Relaxed structures: P63/mmc BN(0001) on Pnma BaSi2O5(100)

13 cells of BN(0001) on 2 of BaSi2O5(100), with [2-750] along [01-1]; the film is strained by +1.5% and −2.0% in the plane and +0.4% along its normal. The learned potential PET-MAD placed the film on the substrate, for up to three pairs of terminations. DFT then relaxed up to 6 Å on each side of the interface, with the rest of the substrate held and the rest of the film rigid, and the same atoms of each slab alone.

The interface (78 B, 12 Ba, 78 N, 60 O and 24 Si atoms), relaxed in r2SCAN+rVV10:
252
Lattice="4.5807 7.658 0 -4.5807 7.658 0 0 0 51.2" pbc="T T F"
Ba -1.319 9.575 6.521
Ba 3.262 9.575 6.521
O 1.185 3.424 6.87
O -3.397 8.065 6.867
O 1.184 8.065 6.867
O 1.185 11.082 6.87
O 0.204 5.745 7.841
O 0.204 13.403 7.841
Si 0.653 4.213 8.124
Si -3.927 7.277 8.123
Si 0.653 7.277 8.123
Si 0.653 11.871 8.124
O -0.703 3.428 8.65
O -0.7 8.063 8.652
O 3.881 8.063 8.652
O -0.703 11.086 8.65
O 1.588 4.273 9.475
O -2.988 7.214 9.472
O 1.592 7.214 9.472
O 1.588 11.931 9.475
Si -1.661 3.472 9.975
Si -1.66 8.017 9.975
Si 2.921 8.017 9.975
Si -1.661 11.13 9.975
O -2.103 9.573 10.255
O 2.478 9.573 10.255
O -1.083 4.107 11.295
O -1.083 7.38 11.295
O 3.498 7.38 11.295
O -1.083 11.765 11.295
Ba 0.996 5.744 11.865
Ba 0.996 13.401 11.865
Ba -0.996 1.914 13.041
Ba -0.996 9.572 13.041
O 1.083 3.551 13.611
O -3.498 7.936 13.611
O 1.083 7.936 13.611
O 1.083 11.209 13.611
O -2.433 5.744 14.633
O 2.148 5.744 14.633
Si 1.669 4.201 14.926
Si -2.912 7.286 14.926
Si 1.669 7.286 14.926
Si 1.669 11.859 14.926
O -1.591 3.376 15.423
O -1.591 8.111 15.423
O 2.99 8.111 15.423
O -1.591 11.034 15.423
O 0.7 4.282 16.243
O -3.881 7.205 16.243
O 0.7 7.205 16.243
O 0.7 11.94 16.243
Si -0.622 3.457 16.739
Si -0.622 8.03 16.739
Si 3.959 8.03 16.739
Si -0.622 11.115 16.739
O -0.142 1.914 17.033
O -0.142 9.572 17.033
O -1.207 4.107 18.054
O -1.207 7.38 18.054
O 3.373 7.38 18.054
O -1.207 11.765 18.054
Ba -3.287 5.743 18.625
Ba 1.294 5.744 18.625
Ba -1.294 9.572 19.8
Ba 3.287 9.572 19.8
O 1.177 3.542 20.356
O -3.401 7.943 20.358
O 1.182 7.941 20.356
O 1.177 11.205 20.356
O 0.165 5.742 21.418
O 0.161 13.403 21.42
Si 0.614 4.183 21.683
Si -3.963 7.303 21.685
Si 0.619 7.3 21.683
Si 0.615 11.845 21.683
O -0.707 3.374 22.198
O -0.699 8.114 22.198
O 3.881 8.117 22.203
O -0.703 11.031 22.198
O 1.59 4.231 22.994
O -2.985 7.249 22.994
O 1.597 7.244 22.992
O 1.59 11.899 22.994
Si -1.653 3.44 23.538
Si -1.644 8.045 23.539
Si 2.929 8.051 23.54
Si -1.65 11.093 23.538
O -2.117 9.569 23.836
O 2.448 9.574 23.826
O -1.122 4.216 24.805
O -1.112 7.264 24.801
O 3.458 7.277 24.809
O -1.123 11.876 24.803
Ba 0.974 5.74 25.097
Ba 0.959 13.402 25.091
N 0.928 1.918 28.015
B -0.475 2.301 28.028
B 3.4 7.609 28.036
N 0.576 8.398 28.036
B -0.828 8.783 28.02
N 3.042 8.986 28.011
B 1.642 9.371 28
N -1.187 10.164 28.014
B -2.586 10.545 28.018
N 1.281 10.756 28.019
B -0.124 11.133 28.043
N -0.834 3.682 28.121
B -2.233 4.062 28.09
N 1.631 4.275 28.073
B 0.224 4.65 28.14
B 2.699 5.246 28.112
N -2.597 5.452 28.133
N -0.127 6.04 28.131
B -1.532 6.432 28.119
N 2.335 6.629 28.089
B 0.934 7.024 28.115
N -1.892 7.809 28.086
B -3.291 8.198 28.058
N -0.479 12.521 28.133
N 0.225 14.876 28.092
B 0.578 13.496 28.179
B 0.928 1.89 31.374
N -0.475 2.275 31.375
B -0.834 3.657 31.377
N -2.237 4.042 31.379
B 1.633 4.246 31.379
N 0.23 4.631 31.38
N 2.696 5.22 31.379
B -2.595 5.425 31.382
B -0.129 6.013 31.382
N -1.532 6.398 31.382
B 2.338 6.603 31.379
N 0.935 6.987 31.378
N 3.401 7.577 31.378
B -1.891 7.781 31.377
N -3.293 8.166 31.377
B 0.576 8.371 31.376
N -0.827 8.755 31.376
B 3.042 8.96 31.374
N 1.639 9.344 31.373
B -1.186 10.137 31.374
N -2.589 10.522 31.374
B 1.28 10.726 31.376
N -0.123 11.111 31.376
B -0.482 12.493 31.379
N 0.582 13.468 31.379
B 0.223 14.851 31.379
N 0.888 1.924 34.608
B -0.515 2.308 34.606
N -0.873 3.691 34.608
B -2.277 4.076 34.606
N 1.593 4.28 34.608
B 0.19 4.665 34.606
B 2.656 5.254 34.606
N -2.635 5.458 34.608
N -0.169 6.047 34.608
B -1.572 6.432 34.606
N 2.298 6.636 34.608
B 0.895 7.021 34.606
B 3.361 7.61 34.606
N -1.931 7.814 34.608
B -3.334 8.199 34.606
N 0.536 8.404 34.608
B -0.867 8.788 34.606
N 3.002 8.993 34.608
B 1.599 9.377 34.606
N -1.226 10.171 34.608
B -2.629 10.556 34.606
N 1.241 10.76 34.608
B -0.162 11.145 34.606
N -0.521 12.527 34.608
B 0.542 13.501 34.606
N 0.184 14.883 34.608
B 0.888 1.921 37.854
N -0.515 2.306 37.855
B -0.874 3.689 37.854
N -2.277 4.073 37.855
B 1.592 4.278 37.854
N 0.189 4.662 37.855
N 2.656 5.252 37.855
B -2.636 5.456 37.854
B -0.169 6.045 37.854
N -1.572 6.43 37.855
B 2.297 6.634 37.854
N 0.894 7.019 37.855
N 3.361 7.608 37.855
B -1.931 7.812 37.854
N -3.334 8.197 37.855
B 0.535 8.401 37.854
N -0.868 8.786 37.855
B 3.002 8.991 37.854
N 1.599 9.375 37.855
B -1.226 10.169 37.854
N -2.63 10.553 37.855
B 1.24 10.758 37.854
N -0.163 11.142 37.855
B -0.522 12.525 37.854
N 0.542 13.499 37.855
B 0.183 14.881 37.854
N 0.882 1.929 41.205
B -0.521 2.314 41.204
N -0.88 3.696 41.205
B -2.283 4.081 41.204
N 1.587 4.285 41.205
B 0.183 4.67 41.204
B 2.65 5.259 41.204
N -2.642 5.463 41.205
N -0.175 6.052 41.205
B -1.578 6.437 41.204
N 2.291 6.641 41.205
B 0.888 7.026 41.204
B 3.355 7.615 41.204
N -1.937 7.819 41.205
B -3.34 8.204 41.204
N 0.529 8.409 41.205
B -0.874 8.793 41.204
N 2.996 8.998 41.205
B 1.593 9.383 41.204
N -1.232 10.176 41.205
B -2.635 10.561 41.204
N 1.234 10.765 41.205
B -0.169 11.15 41.204
N -0.528 12.532 41.205
B 0.536 13.506 41.204
N 0.177 14.888 41.205
B 0.905 1.909 44.546
N -0.499 2.294 44.546
B -0.857 3.676 44.546
N -2.261 4.061 44.546
B 1.609 4.265 44.546
N 0.206 4.65 44.546
N 2.672 5.239 44.546
B -2.619 5.443 44.546
B -0.153 6.033 44.546
N -1.556 6.417 44.546
B 2.314 6.622 44.546
N 0.911 7.006 44.546
N 3.377 7.596 44.546
B -1.914 7.8 44.546
N -3.318 8.185 44.546
B 0.552 8.389 44.546
N -0.851 8.774 44.546
B 3.019 8.978 44.546
N 1.615 9.363 44.546
B -1.21 10.156 44.546
N -2.613 10.541 44.546
B 1.257 10.745 44.546
N -0.146 11.13 44.546
B -0.505 12.512 44.546
N 0.558 13.486 44.546
B 0.2 14.869 44.546

The strained slab of P63/mmc BN(0001) alone (78 B and 78 N atoms), relaxed in r2SCAN+rVV10:
156
Lattice="4.5807 7.658 0 -4.5807 7.658 0 0 0 30.24" pbc="T T F"
N 0.923 1.93 6.809
B -0.48 2.314 6.809
N -0.839 3.697 6.809
B -2.241 4.082 6.808
N 1.627 4.287 6.809
B 0.225 4.671 6.809
B 2.691 5.26 6.809
N -2.601 5.465 6.809
N -0.134 6.053 6.809
B -1.537 6.438 6.809
N 2.332 6.643 6.809
B 0.929 7.027 6.809
B 3.396 7.617 6.809
N -1.896 7.821 6.809
B -3.299 8.206 6.809
N 0.57 8.41 6.809
B -0.832 8.795 6.808
N 3.037 8.999 6.809
B 1.634 9.384 6.808
N -1.191 10.177 6.809
B -2.594 10.562 6.809
N 1.275 10.766 6.809
B -0.128 11.151 6.809
N -0.487 12.534 6.809
B 0.577 13.507 6.808
N 0.218 14.89 6.809
B 0.921 1.899 10.138
N -0.482 2.284 10.139
B -0.84 3.667 10.139
N -2.243 4.051 10.139
B 1.626 4.255 10.139
N 0.223 4.64 10.139
N 2.689 5.229 10.139
B -2.602 5.433 10.139
B -0.136 6.022 10.139
N -1.539 6.407 10.139
B 2.331 6.612 10.139
N 0.928 6.997 10.139
N 3.394 7.585 10.139
B -1.898 7.79 10.138
N -3.301 8.175 10.139
B 0.569 8.379 10.139
N -0.834 8.763 10.139
B 3.036 8.968 10.139
N 1.633 9.353 10.139
B -1.193 10.146 10.139
N -2.596 10.53 10.139
B 1.274 10.735 10.14
N -0.129 11.12 10.139
B -0.488 12.502 10.138
N 0.576 13.476 10.139
B 0.217 14.859 10.139
N 0.92 1.918 13.494
B -0.483 2.303 13.493
N -0.841 3.685 13.494
B -2.245 4.07 13.493
N 1.625 4.274 13.494
B 0.222 4.659 13.493
B 2.688 5.248 13.493
N -2.603 5.453 13.494
N -0.137 6.042 13.494
B -1.54 6.426 13.493
N 2.33 6.631 13.494
B 0.927 7.016 13.493
B 3.393 7.605 13.493
N -1.899 7.809 13.494
B -3.302 8.194 13.493
N 0.568 8.398 13.494
B -0.835 8.783 13.493
N 3.034 8.987 13.494
B 1.631 9.372 13.493
N -1.194 10.165 13.494
B -2.597 10.55 13.493
N 1.273 10.754 13.494
B -0.13 11.139 13.493
N -0.489 12.521 13.494
B 0.574 13.495 13.493
N 0.215 14.878 13.494
B 0.92 1.916 16.74
N -0.484 2.301 16.741
B -0.842 3.683 16.74
N -2.245 4.068 16.741
B 1.624 4.272 16.74
N 0.221 4.657 16.741
N 2.688 5.246 16.741
B -2.604 5.45 16.74
B -0.137 6.04 16.74
N -1.541 6.424 16.741
B 2.329 6.629 16.74
N 0.926 7.013 16.741
N 3.392 7.602 16.741
B -1.899 7.807 16.74
N -3.302 8.191 16.741
B 0.567 8.396 16.74
N -0.836 8.78 16.741
B 3.034 8.985 16.74
N 1.631 9.37 16.741
B -1.195 10.163 16.74
N -2.598 10.548 16.741
B 1.272 10.752 16.74
N -0.131 11.137 16.741
B -0.49 12.519 16.74
N 0.573 13.493 16.741
B 0.215 14.876 16.74
N 0.914 1.923 20.091
B -0.489 2.308 20.091
N -0.848 3.69 20.091
B -2.251 4.075 20.091
N 1.618 4.279 20.091
B 0.215 4.664 20.091
B 2.682 5.253 20.091
N -2.61 5.458 20.091
N -0.143 6.047 20.091
B -1.546 6.432 20.091
N 2.323 6.636 20.091
B 0.92 7.021 20.091
B 3.387 7.61 20.091
N -1.905 7.814 20.091
B -3.308 8.199 20.091
N 0.561 8.403 20.091
B -0.842 8.788 20.091
N 3.028 8.992 20.091
B 1.625 9.377 20.091
N -1.201 10.17 20.091
B -2.603 10.555 20.091
N 1.266 10.759 20.091
B -0.137 11.144 20.091
N -0.496 12.526 20.091
B 0.568 13.501 20.091
N 0.209 14.883 20.091
B 0.936 1.903 23.432
N -0.467 2.288 23.432
B -0.825 3.671 23.432
N -2.229 4.055 23.432
B 1.641 4.26 23.432
N 0.238 4.645 23.432
N 2.704 5.234 23.432
B -2.587 5.438 23.432
B -0.121 6.027 23.432
N -1.524 6.412 23.432
B 2.346 6.616 23.432
N 0.942 7.001 23.432
N 3.409 7.59 23.432
B -1.883 7.794 23.432
N -3.286 8.179 23.432
B 0.584 8.383 23.432
N -0.819 8.768 23.432
B 3.05 8.972 23.432
N 1.647 9.357 23.432
B -1.178 10.15 23.432
N -2.581 10.535 23.432
B 1.289 10.74 23.432
N -0.115 11.124 23.432
B -0.473 12.507 23.432
N 0.59 13.481 23.432
B 0.232 14.863 23.432
